Relaxed structures from a DFT study of Si substituting for Ru at the coincidence interface of RuAl(110) with Ti-terminated TiN(111)

They can include metastable forms and reference structures, such as a clean host or a free molecule. Learned potentials proposed many of the starting structures, and made any amorphous part.

A slab (Al78N63Ru77SiTi84, net moment 14.5 μB), relaxed in r2SCAN with the first 68 atoms held:
303
Lattice="-2.9827 8.4365 0 -17.8964 -4.2182 0 0 0 33.09" pbc="T T F"
N -14.542 -3.151 12.512
N -12.57 -0.913 12.497
N -15.535 -0.338 12.491
N -18.515 0.248 12.505
N -10.617 1.309 12.548
N -13.598 1.882 12.526
N -16.556 2.457 12.535
N -11.647 4.104 12.512
N -14.607 4.693 12.485
N -3.623 5.074 12.537
N -17.485 -2.55 12.551
N -9.612 -1.518 12.564
N -4.587 0.071 12.612
N -7.617 0.705 12.587
N -2.596 2.283 12.603
N -5.631 2.909 12.602
N -19.497 3.048 12.554
N -8.658 3.514 12.564
N -6.622 5.694 12.595
N -9.627 6.313 12.62
N -4.571 7.875 12.579
Ti -11.995 2.434 13.645
Ti -12.896 -2.577 13.671
Ti -15.791 -1.997 13.681
Ti -18.78 -1.41 13.663
Ti -7.98 -0.923 13.706
Ti -10.929 -0.317 13.71
Ti -13.887 0.222 13.735
Ti -16.855 0.752 13.744
Ti -19.837 1.321 13.712
Ti -8.972 1.828 13.741
Ti -14.958 3.036 13.662
Ti -3.946 3.429 13.73
Ti -17.883 3.623 13.701
Ti -20.792 4.231 13.72
Ti -12.997 5.222 13.688
Ti -4.922 6.165 13.694
Ti -7.95 6.827 13.738
Ti -2.849 0.608 13.771
Ti -5.904 1.201 13.764
Ti -7.011 4.033 13.758
Ti -10.038 4.619 13.76
Ru -15.47 -3.628 15.797
Ru -12.335 0.42 15.821
Ru -9.36 0.365 15.821
Ru -15.378 0.53 15.838
Ru -18.414 0.641 15.845
Ru -15.34 4.634 15.788
Ru -6.486 0.363 15.936
Ru -0.652 0.641 15.897
Ru -12.19 4.625 15.875
Ru -6.302 4.822 15.922
Ru -3.452 4.836 15.864
Al -13.932 -1.593 16.047
Ru -3.638 0.549 16
Ru -9.165 4.659 15.965
Al -10.859 -1.746 16.077
Al -17.003 -1.483 16.068
Al -13.752 2.548 16.07
Al -10.732 2.527 16.069
Al -7.798 2.546 16.138
Al -16.845 2.63 16.089
Al -2.088 2.718 16.123
Al -19.919 2.755 16.115
Al -7.808 -1.767 16.24
Al -4.996 2.647 16.172
Al -4.99 6.977 16.248
Al -7.888 6.814 16.363
Ti -17.89 -4.203 6.53
Ti -12.9 -2.585 6.501
Ti -15.892 -1.993 6.508
Ti -18.882 -1.392 6.531
Ti -7.923 -0.964 6.541
Ti -10.908 -0.364 6.515
Ti -13.898 0.226 6.502
Ti -16.889 0.818 6.508
Ti -19.877 1.419 6.528
Ti -8.919 1.845 6.538
Ti -11.9 2.446 6.516
Ti -14.89 3.04 6.504
Ti -17.882 3.633 6.511
Ti -9.914 4.658 6.541
Ti -12.895 5.257 6.517
Ti -4.961 6.248 6.55
Ti -2.974 0.623 6.551
Ti -5.945 1.236 6.555
Ti -3.969 3.437 6.551
Ti -6.941 4.049 6.556
Ti -7.932 6.863 6.556
N -16.224 -3.674 7.629
N -11.242 -2.048 7.623
N -14.23 -1.455 7.616
N -17.218 -0.861 7.63
N -9.254 0.165 7.648
N -12.239 0.762 7.623
N -15.228 1.354 7.615
N -18.214 1.952 7.63
N -10.25 2.979 7.647
N -13.235 3.574 7.622
N -16.222 4.166 7.616
N -11.243 5.792 7.648
N -6.276 -0.438 7.674
N -1.311 1.149 7.657
N -4.291 1.76 7.676
N -7.271 2.373 7.672
N -2.307 3.96 7.653
N -5.289 4.572 7.675
N -8.266 5.185 7.672
N -3.3 6.775 7.656
N -6.281 7.387 7.677
Ti -14.565 -3.139 8.823
Ti -17.542 -2.546 8.846
Ti -9.59 -1.515 8.845
Ti -12.573 -0.921 8.824
Ti -15.559 -0.326 8.828
Ti -18.543 0.272 8.846
Ti -10.586 1.294 8.848
Ti -13.571 1.888 8.825
Ti -16.552 2.482 8.828
Ti -19.532 3.083 8.848
Ti -14.569 4.705 8.827
Ti -4.623 0.086 8.899
Ti -7.605 0.695 8.877
Ti -2.628 2.278 8.875
Ti -5.613 2.891 8.889
Ti -8.599 3.507 8.881
Ti -11.586 4.111 8.85
Ti -3.628 5.094 8.871
Ti -6.613 5.707 8.886
Ti -9.594 6.317 8.874
Ti -4.621 7.908 8.875
N -12.906 -2.599 10.071
N -15.878 -2.01 10.081
N -18.864 -1.41 10.103
N -7.937 -0.978 10.125
N -10.921 -0.377 10.089
N -13.901 0.212 10.071
N -2.961 0.61 10.137
N -16.877 0.803 10.078
N -5.95 1.226 10.148
N -19.859 1.403 10.101
N -8.936 1.835 10.119
N -11.922 2.431 10.083
N -14.906 3.019 10.069
N -3.962 3.416 10.127
N -17.876 3.614 10.081
N -6.954 4.036 10.137
N -20.852 4.217 10.106
N -9.935 4.65 10.119
N -12.913 5.249 10.086
N -4.95 6.236 10.129
N -7.938 6.85 10.146
Ti -16.206 -3.687 11.35
Ti -11.242 -2.051 11.326
Ti -14.215 -1.461 11.312
Ti -17.205 -0.879 11.325
Ti -12.26 0.762 11.333
Ti -15.223 1.345 11.343
Ti -10.28 2.971 11.347
Ti -13.267 3.564 11.31
Ti -16.227 4.158 11.315
Ti -6.28 -0.448 11.389
Ti -9.279 0.17 11.362
Ti -1.287 1.131 11.378
Ti -4.27 1.754 11.418
Ti -18.197 1.917 11.351
Ti -7.277 2.36 11.392
Ti -2.309 3.938 11.36
Ti -5.303 4.562 11.386
Ti -8.296 5.195 11.407
Ti -11.267 5.785 11.373
Ti -3.272 6.752 11.365
Ti -6.267 7.378 11.399
Al -16.867 4.733 18.046
Al -16.9 -3.652 18.087
Ru -15.396 -1.579 18.083
Ru -12.377 -1.639 18.077
Ru -18.39 -1.538 18.134
Al -10.865 0.45 18.072
Al -16.879 0.544 18.071
Al -13.86 0.483 18.059
Ru -15.347 2.604 18.093
Ru -12.339 2.56 18.107
Ru -9.366 2.568 18.145
Ru -18.371 2.664 18.112
Al -13.843 4.675 18.059
Al -1.975 4.784 18.099
Ru -9.385 -1.672 18.152
Al -7.916 0.464 18.155
Al -4.97 0.512 18.224
Al -1.993 0.568 18.171
Ru -6.417 2.605 18.189
Ru -3.461 2.654 18.176
Al -10.839 4.657 18.151
Al -7.853 4.699 18.212
Al -4.915 4.751 18.171
Ru -3.457 6.901 18.183
Ru -9.394 6.784 18.279
Ru -6.409 6.863 18.283
Al -16.861 -1.583 20.229
Al -13.877 -1.605 20.2
Al -10.901 -1.625 20.236
Ru -18.357 0.531 20.215
Ru -15.367 0.506 20.192
Ru -12.376 0.487 20.2
Ru -9.407 0.48 20.243
Ru -0.457 0.54 20.246
Al -16.853 2.625 20.211
Al -13.868 2.598 20.213
Al -10.871 2.591 20.241
Ru -18.352 4.742 20.198
Ru -15.364 4.718 20.185
Ru -12.383 4.693 20.224
Al -7.93 -1.627 20.317
Ru -6.435 0.495 20.294
Ru -3.44 0.525 20.296
Al -19.849 2.642 20.252
Al -7.914 2.6 20.3
Al -4.933 2.621 20.304
Al -1.953 2.639 20.273
Ru -9.391 4.701 20.284
Ru -6.404 4.725 20.298
Ru -3.432 4.746 20.262
Al -4.908 6.852 20.345
Al -7.901 6.831 20.365
Al -16.847 -3.696 22.339
Ru -15.356 -1.598 22.332
Ru -12.396 -1.61 22.337
Al -16.85 0.509 22.315
Al -13.877 0.506 22.311
Al -10.903 0.493 22.343
Ru -18.366 2.617 22.325
Ru -15.366 2.612 22.323
Ru -12.362 2.61 22.322
Al -16.853 4.721 22.311
Al -13.888 4.716 22.321
Ru -18.342 -1.596 22.358
Ru -9.421 -1.612 22.376
Al -7.93 0.499 22.38
Al -4.932 0.506 22.392
Al -1.932 0.515 22.377
Ru -9.414 2.611 22.404
Ru -6.425 2.614 22.419
Ru -3.439 2.617 22.397
Al -10.903 4.724 22.36
Al -7.911 4.723 22.395
Al -4.913 4.73 22.392
Al -1.937 4.722 22.355
Ru -9.407 6.831 22.419
Ru -6.406 6.837 22.439
Ru -3.412 6.842 22.418
Al -16.907 2.613 24.336
Al -13.825 2.615 24.335
Al -16.838 -1.608 24.443
Ru -18.327 0.497 24.44
Ru -12.408 0.504 24.434
Ru -18.327 4.726 24.432
Ru -12.407 4.73 24.444
Al -13.876 -1.604 24.455
Al -10.918 -1.6 24.458
Al -7.929 -1.598 24.485
Ru -9.423 0.511 24.463
Ru -6.426 0.51 24.48
Ru -3.431 0.505 24.48
Ru -0.434 0.504 24.46
Ru -15.368 0.559 24.477
Al -19.786 2.612 24.524
Al -10.943 2.617 24.517
Al -7.932 2.62 24.526
Al -4.921 2.617 24.514
Al -1.931 2.61 24.468
Ru -15.368 4.666 24.483
Ru -9.422 4.723 24.474
Ru -6.416 4.723 24.485
Ru -3.414 4.722 24.474
Al -7.917 6.831 24.526
Al -4.902 6.828 24.536
Al -16.803 -3.781 26.545
Al -16.888 0.386 26.525
Al -13.882 0.396 26.534
Al -10.949 0.572 26.546
Si -15.367 2.617 26.458
Al -10.967 4.708 26.548
Al -1.868 4.743 26.547
Al -16.857 4.835 26.537
Al -13.847 4.846 26.53
Ru -18.348 -1.665 26.551
Ru -15.396 -1.629 26.554
Ru -12.364 -1.577 26.561
Ru -9.407 -1.542 26.563
Al -7.922 0.549 26.555
Al -4.927 0.504 26.565
Al -1.933 0.459 26.555
Ru -18.079 2.612 26.582
Ru -12.653 2.617 26.582
Ru -9.46 2.635 26.594
Ru -6.42 2.63 26.598
Ru -3.395 2.613 26.578
Al -7.936 4.728 26.562
Al -4.899 4.722 26.564
Ru -9.441 6.835 26.586
Ru -6.415 6.817 26.603
Ru -3.373 6.814 26.598

A slab (Al78N63Ru77SiTi84, net moment 12.9 μB), relaxed in r2SCAN with the first 68 atoms held:
303
Lattice="-2.9827 8.4365 0 -17.8964 -4.2182 0 0 0 33.09" pbc="T T F"
N -14.542 -3.151 12.512
N -12.57 -0.913 12.497
N -15.535 -0.338 12.491
N -18.515 0.248 12.505
N -10.617 1.309 12.548
N -13.598 1.882 12.526
N -16.556 2.457 12.535
N -11.647 4.104 12.512
N -14.607 4.693 12.485
N -3.623 5.074 12.537
N -17.485 -2.55 12.551
N -9.612 -1.518 12.564
N -4.587 0.071 12.612
N -7.617 0.705 12.587
N -2.596 2.283 12.603
N -5.631 2.909 12.602
N -19.497 3.048 12.554
N -8.658 3.514 12.564
N -6.622 5.694 12.595
N -9.627 6.313 12.62
N -4.571 7.875 12.579
Ti -11.995 2.434 13.645
Ti -12.896 -2.577 13.671
Ti -15.791 -1.997 13.681
Ti -18.78 -1.41 13.663
Ti -7.98 -0.923 13.706
Ti -10.929 -0.317 13.71
Ti -13.887 0.222 13.735
Ti -16.855 0.752 13.744
Ti -19.837 1.321 13.712
Ti -8.972 1.828 13.741
Ti -14.958 3.036 13.662
Ti -3.946 3.429 13.73
Ti -17.883 3.623 13.701
Ti -20.792 4.231 13.72
Ti -12.997 5.222 13.688
Ti -4.922 6.165 13.694
Ti -7.95 6.827 13.738
Ti -2.849 0.608 13.771
Ti -5.904 1.201 13.764
Ti -7.011 4.033 13.758
Ti -10.038 4.619 13.76
Ru -15.47 -3.628 15.797
Ru -12.335 0.42 15.821
Ru -9.36 0.365 15.821
Ru -15.378 0.53 15.838
Ru -18.414 0.641 15.845
Ru -15.34 4.634 15.788
Ru -6.486 0.363 15.936
Ru -0.652 0.641 15.897
Ru -12.19 4.625 15.875
Ru -6.302 4.822 15.922
Ru -3.452 4.836 15.864
Al -13.932 -1.593 16.047
Ru -3.638 0.549 16
Ru -9.165 4.659 15.965
Al -10.859 -1.746 16.077
Al -17.003 -1.483 16.068
Al -13.752 2.548 16.07
Al -10.732 2.527 16.069
Al -7.798 2.546 16.138
Al -16.845 2.63 16.089
Al -2.088 2.718 16.123
Al -19.919 2.755 16.115
Al -7.808 -1.767 16.24
Al -4.996 2.647 16.172
Al -4.99 6.977 16.248
Al -7.888 6.814 16.363
Si -9.55 -1.439 4.649
Ti -17.892 -4.203 6.531
Ti -12.889 -2.582 6.492
Ti -15.887 -1.998 6.506
Ti -18.88 -1.39 6.532
Ti -7.947 -0.967 6.527
Ti -10.886 -0.379 6.499
Ti -13.893 0.226 6.505
Ti -16.895 0.817 6.505
Ti -19.877 1.417 6.531
Ti -8.921 1.825 6.52
Ti -11.905 2.442 6.521
Ti -14.887 3.043 6.506
Ti -17.882 3.64 6.509
Ti -9.918 4.661 6.53
Ti -12.891 5.285 6.49
Ti -4.955 6.247 6.548
Ti -2.972 0.623 6.551
Ti -5.943 1.23 6.556
Ti -3.966 3.441 6.551
Ti -6.953 4.045 6.555
Ti -7.934 6.867 6.559
N -16.224 -3.674 7.629
N -11.244 -2.048 7.63
N -14.227 -1.457 7.613
N -17.215 -0.863 7.628
N -12.252 0.771 7.625
N -15.229 1.353 7.614
N -18.214 1.955 7.628
N -10.246 2.978 7.635
N -13.237 3.563 7.618
N -16.221 4.171 7.612
N -6.259 -0.435 7.677
N -9.254 0.168 7.663
N -1.311 1.15 7.657
N -4.291 1.761 7.676
N -7.276 2.371 7.666
N -2.307 3.96 7.656
N -5.294 4.571 7.669
N -8.271 5.185 7.668
N -11.241 5.79 7.65
N -3.299 6.775 7.656
N -6.281 7.386 7.677
Ti -14.563 -3.138 8.82
Ti -17.542 -2.545 8.846
Ti -9.59 -1.518 8.849
Ti -12.576 -0.915 8.828
Ti -15.562 -0.327 8.828
Ti -18.541 0.273 8.845
Ti -10.594 1.297 8.849
Ti -13.573 1.889 8.826
Ti -16.556 2.481 8.826
Ti -19.532 3.083 8.849
Ti -11.593 4.108 8.85
Ti -14.566 4.7 8.829
Ti -4.621 0.088 8.899
Ti -7.595 0.694 8.881
Ti -2.627 2.279 8.876
Ti -5.611 2.893 8.888
Ti -8.602 3.505 8.874
Ti -3.631 5.094 8.87
Ti -6.612 5.706 8.884
Ti -9.588 6.322 8.877
Ti -4.618 7.908 8.875
N -12.903 -2.598 10.068
N -15.878 -2.01 10.08
N -18.863 -1.41 10.102
N -7.934 -0.977 10.127
N -10.923 -0.375 10.091
N -13.902 0.211 10.073
N -2.959 0.611 10.138
N -16.877 0.803 10.077
N -5.95 1.227 10.148
N -19.859 1.404 10.1
N -8.937 1.833 10.114
N -11.921 2.432 10.083
N -14.907 3.02 10.07
N -3.964 3.416 10.126
N -17.876 3.614 10.081
N -6.955 4.036 10.135
N -20.851 4.217 10.105
N -9.937 4.65 10.114
N -12.913 5.246 10.088
N -4.951 6.236 10.128
N -7.938 6.849 10.146
Ti -16.207 -3.686 11.349
Ti -11.242 -2.05 11.324
Ti -14.214 -1.463 11.312
Ti -17.206 -0.879 11.325
Ti -12.26 0.762 11.335
Ti -15.224 1.345 11.341
Ti -10.278 2.972 11.345
Ti -13.266 3.565 11.31
Ti -16.227 4.159 11.313
Ti -6.281 -0.449 11.39
Ti -9.279 0.169 11.359
Ti -1.287 1.131 11.378
Ti -4.271 1.754 11.417
Ti -18.196 1.917 11.351
Ti -7.278 2.361 11.391
Ti -2.31 3.938 11.359
Ti -5.303 4.562 11.387
Ti -8.296 5.194 11.405
Ti -11.267 5.785 11.371
Ti -3.272 6.752 11.365
Ti -6.266 7.377 11.398
Al -16.865 4.734 18.047
Al -16.899 -3.649 18.084
Ru -15.393 -1.575 18.087
Ru -12.375 -1.637 18.085
Ru -18.389 -1.535 18.132
Al -10.866 0.45 18.077
Al -16.878 0.547 18.07
Al -13.857 0.485 18.063
Ru -15.346 2.606 18.096
Ru -12.337 2.563 18.107
Ru -9.37 2.568 18.145
Ru -18.371 2.664 18.111
Al -13.842 4.675 18.064
Al -1.973 4.785 18.097
Ru -9.386 -1.671 18.153
Al -7.919 0.465 18.156
Al -4.972 0.513 18.222
Al -1.991 0.569 18.168
Ru -6.416 2.605 18.186
Ru -3.46 2.655 18.173
Al -10.842 4.657 18.155
Al -7.858 4.699 18.212
Al -4.912 4.752 18.165
Ru -3.454 6.902 18.181
Ru -9.398 6.782 18.281
Ru -6.411 6.863 18.278
Al -16.864 -1.579 20.225
Al -13.878 -1.602 20.201
Al -10.888 -1.623 20.247
Ru -18.355 0.535 20.215
Ru -15.367 0.513 20.196
Ru -12.375 0.489 20.211
Ru -9.406 0.48 20.245
Ru -0.454 0.543 20.24
Al -16.856 2.628 20.215
Al -13.861 2.6 20.22
Ru -18.351 4.745 20.196
Ru -15.361 4.718 20.194
Ru -12.385 4.692 20.231
Al -7.939 -1.63 20.326
Ru -6.437 0.49 20.291
Ru -3.442 0.527 20.288
Al -19.838 2.645 20.26
Al -10.882 2.59 20.256
Al -7.913 2.598 20.291
Al -4.928 2.622 20.297
Al -1.951 2.642 20.269
Ru -9.395 4.695 20.288
Ru -6.401 4.725 20.289
Ru -3.43 4.749 20.255
Al -4.908 6.856 20.329
Al -7.906 6.828 20.357
Al -16.853 -3.696 22.331
Ru -15.367 -1.594 22.331
Ru -12.393 -1.608 22.334
Al -16.856 0.517 22.316
Al -13.878 0.507 22.315
Ru -15.365 2.616 22.331
Al -16.86 4.727 22.31
Al -13.874 4.72 22.336
Al -1.937 4.737 22.348
Ru -18.343 -1.587 22.359
Ru -9.413 -1.614 22.418
Al -10.891 0.493 22.353
Al -7.93 0.494 22.388
Al -4.927 0.508 22.386
Al -1.933 0.52 22.366
Ru -18.345 2.626 22.35
Ru -12.383 2.605 22.351
Ru -9.405 2.609 22.385
Ru -6.419 2.614 22.4
Ru -3.43 2.624 22.391
Al -10.907 4.717 22.371
Al -7.903 4.72 22.386
Al -4.914 4.731 22.38
Ru -9.407 6.827 22.412
Ru -6.406 6.84 22.418
Ru -3.421 6.848 22.392
Al -13.886 -1.6 24.432
Ru -18.341 0.515 24.436
Ru -15.373 0.51 24.422
Ru -12.397 0.503 24.427
Al -16.855 2.622 24.441
Al -13.893 2.611 24.447
Ru -18.351 4.729 24.427
Ru -15.377 4.728 24.419
Al -16.85 -1.597 24.455
Al -10.93 -1.603 24.46
Al -7.902 -1.609 24.5
Ru -9.41 0.492 24.526
Ru -6.415 0.5 24.471
Ru -3.422 0.515 24.472
Ru -0.441 0.516 24.452
Al -19.831 2.621 24.476
Al -10.9 2.611 24.48
Al -7.901 2.617 24.498
Al -4.921 2.615 24.492
Al -1.929 2.622 24.477
Ru -12.395 4.725 24.508
Ru -9.401 4.722 24.464
Ru -6.405 4.724 24.48
Ru -3.423 4.727 24.463
Al -7.9 6.833 24.497
Al -4.913 6.839 24.506
Al -16.841 -3.711 26.531
Ru -15.358 -1.596 26.546
Ru -12.434 -1.597 26.526
Al -16.856 0.498 26.522
Al -13.892 0.539 26.515
Al -7.842 0.541 26.542
Al -1.929 0.506 26.55
Al -10.987 0.561 26.524
Ru -15.395 2.608 26.548
Al -16.874 4.712 26.512
Al -13.965 4.702 26.512
Al -10.831 4.678 26.533
Al -1.924 4.728 26.543
Ru -18.331 -1.601 26.562
Al -4.905 0.525 26.553
Ru -18.339 2.613 26.552
Ru -9.395 2.572 26.578
Ru -6.389 2.63 26.593
Ru -3.415 2.625 26.576
Ru -12.419 2.663 26.554
Al -7.905 4.696 26.554
Al -4.905 4.739 26.559
Ru -9.367 6.83 26.567
Ru -6.416 6.832 26.591
Ru -3.419 6.84 26.582

A slab (Al78N63Ru77SiTi84, net moment 16.1 μB), relaxed in r2SCAN with the first 68 atoms held:
303
Lattice="-2.9827 8.4365 0 -17.8964 -4.2182 0 0 0 33.09" pbc="T T F"
N -14.542 -3.151 12.512
N -12.57 -0.913 12.497
N -15.535 -0.338 12.491
N -18.515 0.248 12.505
N -10.617 1.309 12.548
N -13.598 1.882 12.526
N -16.556 2.457 12.535
N -11.647 4.104 12.512
N -14.607 4.693 12.485
N -3.623 5.074 12.537
N -17.485 -2.55 12.551
N -9.612 -1.518 12.564
N -4.587 0.071 12.612
N -7.617 0.705 12.587
N -2.596 2.283 12.603
N -5.631 2.909 12.602
N -19.497 3.048 12.554
N -8.658 3.514 12.564
N -6.622 5.694 12.595
N -9.627 6.313 12.62
N -4.571 7.875 12.579
Ti -11.995 2.434 13.645
Ti -12.896 -2.577 13.671
Ti -15.791 -1.997 13.681
Ti -18.78 -1.41 13.663
Ti -7.98 -0.923 13.706
Ti -10.929 -0.317 13.71
Ti -13.887 0.222 13.735
Ti -16.855 0.752 13.744
Ti -19.837 1.321 13.712
Ti -8.972 1.828 13.741
Ti -14.958 3.036 13.662
Ti -3.946 3.429 13.73
Ti -17.883 3.623 13.701
Ti -20.792 4.231 13.72
Ti -12.997 5.222 13.688
Ti -4.922 6.165 13.694
Ti -7.95 6.827 13.738
Ti -2.849 0.608 13.771
Ti -5.904 1.201 13.764
Ti -7.011 4.033 13.758
Ti -10.038 4.619 13.76
Ru -15.47 -3.628 15.797
Ru -12.335 0.42 15.821
Ru -9.36 0.365 15.821
Ru -15.378 0.53 15.838
Ru -18.414 0.641 15.845
Ru -15.34 4.634 15.788
Ru -6.486 0.363 15.936
Ru -0.652 0.641 15.897
Ru -12.19 4.625 15.875
Ru -6.302 4.822 15.922
Ru -3.452 4.836 15.864
Al -13.932 -1.593 16.047
Ru -3.638 0.549 16
Ru -9.165 4.659 15.965
Al -10.859 -1.746 16.077
Al -17.003 -1.483 16.068
Al -13.752 2.548 16.07
Al -10.732 2.527 16.069
Al -7.798 2.546 16.138
Al -16.845 2.63 16.089
Al -2.088 2.718 16.123
Al -19.919 2.755 16.115
Al -7.808 -1.767 16.24
Al -4.996 2.647 16.172
Al -4.99 6.977 16.248
Al -7.888 6.814 16.363
Ti -17.89 -4.203 6.53
Ti -12.9 -2.585 6.5
Ti -15.892 -1.992 6.507
Ti -18.882 -1.392 6.531
Ti -7.923 -0.964 6.541
Ti -10.908 -0.364 6.515
Ti -13.898 0.226 6.502
Ti -16.889 0.818 6.508
Ti -19.877 1.419 6.528
Ti -8.919 1.845 6.538
Ti -11.9 2.445 6.516
Ti -14.89 3.041 6.504
Ti -17.882 3.633 6.511
Ti -9.914 4.658 6.541
Ti -12.895 5.257 6.517
Ti -4.96 6.248 6.55
Ti -2.974 0.623 6.551
Ti -5.945 1.236 6.555
Ti -3.969 3.437 6.551
Ti -6.941 4.049 6.556
Ti -7.932 6.863 6.556
N -16.224 -3.674 7.629
N -11.242 -2.048 7.623
N -14.23 -1.455 7.616
N -17.218 -0.861 7.63
N -9.254 0.166 7.648
N -12.239 0.762 7.623
N -15.228 1.354 7.615
N -18.214 1.952 7.63
N -10.25 2.979 7.647
N -13.235 3.575 7.622
N -16.222 4.166 7.615
N -11.243 5.792 7.648
N -6.275 -0.438 7.674
N -1.311 1.149 7.657
N -4.291 1.76 7.676
N -7.271 2.373 7.672
N -2.307 3.96 7.653
N -5.289 4.572 7.675
N -8.266 5.185 7.672
N -3.3 6.775 7.656
N -6.281 7.387 7.677
Ti -14.565 -3.139 8.823
Ti -17.542 -2.546 8.846
Ti -9.59 -1.515 8.845
Ti -12.573 -0.921 8.824
Ti -15.559 -0.326 8.828
Ti -18.543 0.272 8.846
Ti -10.586 1.294 8.848
Ti -13.571 1.888 8.825
Ti -16.552 2.482 8.828
Ti -19.532 3.083 8.848
Ti -14.569 4.705 8.827
Ti -4.623 0.087 8.899
Ti -7.605 0.695 8.877
Ti -2.628 2.278 8.875
Ti -5.613 2.891 8.889
Ti -8.599 3.507 8.881
Ti -11.586 4.111 8.85
Ti -3.628 5.095 8.871
Ti -6.613 5.707 8.886
Ti -9.594 6.317 8.874
Ti -4.621 7.908 8.875
N -12.906 -2.599 10.071
N -15.878 -2.01 10.081
N -18.864 -1.41 10.103
N -7.937 -0.978 10.125
N -10.921 -0.377 10.089
N -13.901 0.212 10.071
N -2.961 0.61 10.137
N -16.877 0.803 10.078
N -5.95 1.226 10.148
N -19.859 1.403 10.101
N -8.936 1.835 10.119
N -11.922 2.432 10.083
N -14.905 3.019 10.069
N -3.962 3.417 10.127
N -17.876 3.614 10.081
N -6.954 4.036 10.137
N -20.851 4.217 10.106
N -9.935 4.65 10.119
N -12.913 5.249 10.086
N -4.95 6.236 10.129
N -7.938 6.85 10.146
Ti -16.206 -3.687 11.35
Ti -11.242 -2.051 11.326
Ti -14.215 -1.462 11.312
Ti -17.206 -0.879 11.325
Ti -12.261 0.762 11.333
Ti -15.223 1.345 11.343
Ti -10.279 2.971 11.347
Ti -13.266 3.564 11.31
Ti -16.227 4.158 11.315
Ti -6.28 -0.448 11.389
Ti -9.279 0.169 11.362
Ti -1.287 1.131 11.378
Ti -4.27 1.754 11.418
Ti -18.197 1.917 11.35
Ti -7.278 2.361 11.392
Ti -2.31 3.938 11.36
Ti -5.303 4.562 11.386
Ti -8.296 5.194 11.406
Ti -11.267 5.785 11.373
Ti -3.272 6.752 11.365
Ti -6.266 7.378 11.399
Al -16.866 4.732 18.044
Al -16.9 -3.654 18.088
Ru -15.396 -1.579 18.087
Ru -12.377 -1.641 18.079
Ru -18.388 -1.542 18.134
Al -10.866 0.449 18.07
Al -16.88 0.543 18.075
Al -13.861 0.482 18.058
Ru -15.348 2.602 18.096
Ru -12.339 2.561 18.104
Ru -9.369 2.57 18.144
Ru -18.371 2.661 18.111
Al -13.843 4.673 18.063
Al -10.847 4.658 18.142
Al -1.967 4.781 18.09
Ru -9.387 -1.671 18.151
Al -7.914 0.466 18.162
Al -4.967 0.511 18.233
Al -1.993 0.563 18.177
Ru -6.415 2.603 18.184
Ru -3.458 2.646 18.177
Al -7.852 4.698 18.21
Al -4.913 4.747 18.171
Ru -3.455 6.896 18.185
Ru -9.394 6.79 18.282
Ru -6.408 6.858 18.279
Al -16.865 -1.585 20.229
Al -13.877 -1.606 20.199
Al -10.899 -1.627 20.235
Ru -18.359 0.527 20.224
Ru -15.366 0.509 20.197
Ru -12.379 0.485 20.2
Ru -9.413 0.481 20.24
Ru -0.455 0.534 20.247
Al -16.859 2.621 20.213
Al -13.863 2.6 20.213
Al -10.886 2.59 20.246
Ru -18.349 4.742 20.199
Ru -15.366 4.712 20.189
Ru -12.382 4.695 20.231
Ru -3.411 4.746 20.241
Al -7.932 -1.618 20.315
Ru -6.43 0.499 20.3
Ru -3.44 0.514 20.305
Al -19.833 2.644 20.261
Al -7.906 2.601 20.291
Al -4.929 2.62 20.3
Al -1.952 2.628 20.272
Ru -9.408 4.701 20.262
Ru -6.404 4.72 20.3
Al -4.92 6.844 20.344
Al -7.896 6.828 20.368
Al -16.848 -3.704 22.335
Ru -15.36 -1.601 22.331
Ru -12.393 -1.609 22.335
Al -16.855 0.507 22.32
Al -13.876 0.504 22.312
Al -10.904 0.497 22.337
Ru -15.366 2.611 22.326
Ru -12.387 2.61 22.346
Al -16.854 4.721 22.312
Al -13.883 4.715 22.323
Al -7.955 4.712 22.338
Al -4.864 4.723 22.331
Ru -18.344 -1.594 22.362
Ru -9.42 -1.617 22.378
Al -7.929 0.499 22.379
Al -4.927 0.496 22.404
Al -1.935 0.503 22.383
Ru -18.341 2.616 22.352
Ru -9.407 2.607 22.373
Ru -6.417 2.646 22.435
Ru -3.437 2.616 22.387
Al -10.886 4.716 22.377
Al -1.952 4.727 22.375
Ru -9.407 6.824 22.409
Ru -3.419 6.84 22.39
Ru -6.412 6.77 22.484
Al -16.83 -1.584 24.447
Al -13.876 -1.604 24.44
Ru -18.339 0.505 24.441
Ru -15.365 0.511 24.425
Ru -12.399 0.507 24.43
Al -16.848 2.612 24.437
Al -13.881 2.617 24.433
Ru -18.335 4.725 24.429
Ru -15.368 4.717 24.428
Ru -12.394 4.723 24.443
Al -10.925 -1.62 24.46
Al -7.907 -1.606 24.482
Ru -3.413 0.449 24.5
Ru -9.439 0.466 24.469
Ru -6.445 0.572 24.495
Ru -0.415 0.555 24.471
Al -8.03 2.547 24.468
Al -4.82 2.528 24.487
Al -19.828 2.612 24.471
Al -10.901 2.62 24.46
Al -1.955 2.621 24.469
Ru -9.328 4.727 24.509
Ru -3.509 4.72 24.508
Al -8.027 6.931 24.511
Al -4.794 6.913 24.494
Si -6.417 4.757 24.706
Ru -6.425 3.018 26.367
Ru -6.414 6.468 26.398
Ru -18.346 -1.656 26.544
Al -16.855 0.481 26.525
Al -13.889 0.505 26.519
Al -4.932 0.514 26.548
Ru -15.363 2.616 26.542
Ru -12.423 2.615 26.547
Al -16.845 4.726 26.521
Al -10.958 4.745 26.543
Al -1.879 4.712 26.542
Al -13.877 4.753 26.528
Al -16.799 -3.709 26.551
Ru -15.35 -1.602 26.55
Ru -12.407 -1.604 26.555
Ru -9.409 -1.546 26.553
Al -1.958 0.384 26.566
Al -10.95 0.503 26.55
Al -7.899 0.638 26.56
Ru -18.305 2.616 26.55
Ru -9.494 2.613 26.592
Ru -3.355 2.567 26.611
Ru -3.341 6.844 26.604
Ru -9.488 6.893 26.619
Al -8.203 4.746 26.87
Al -4.635 4.724 26.869
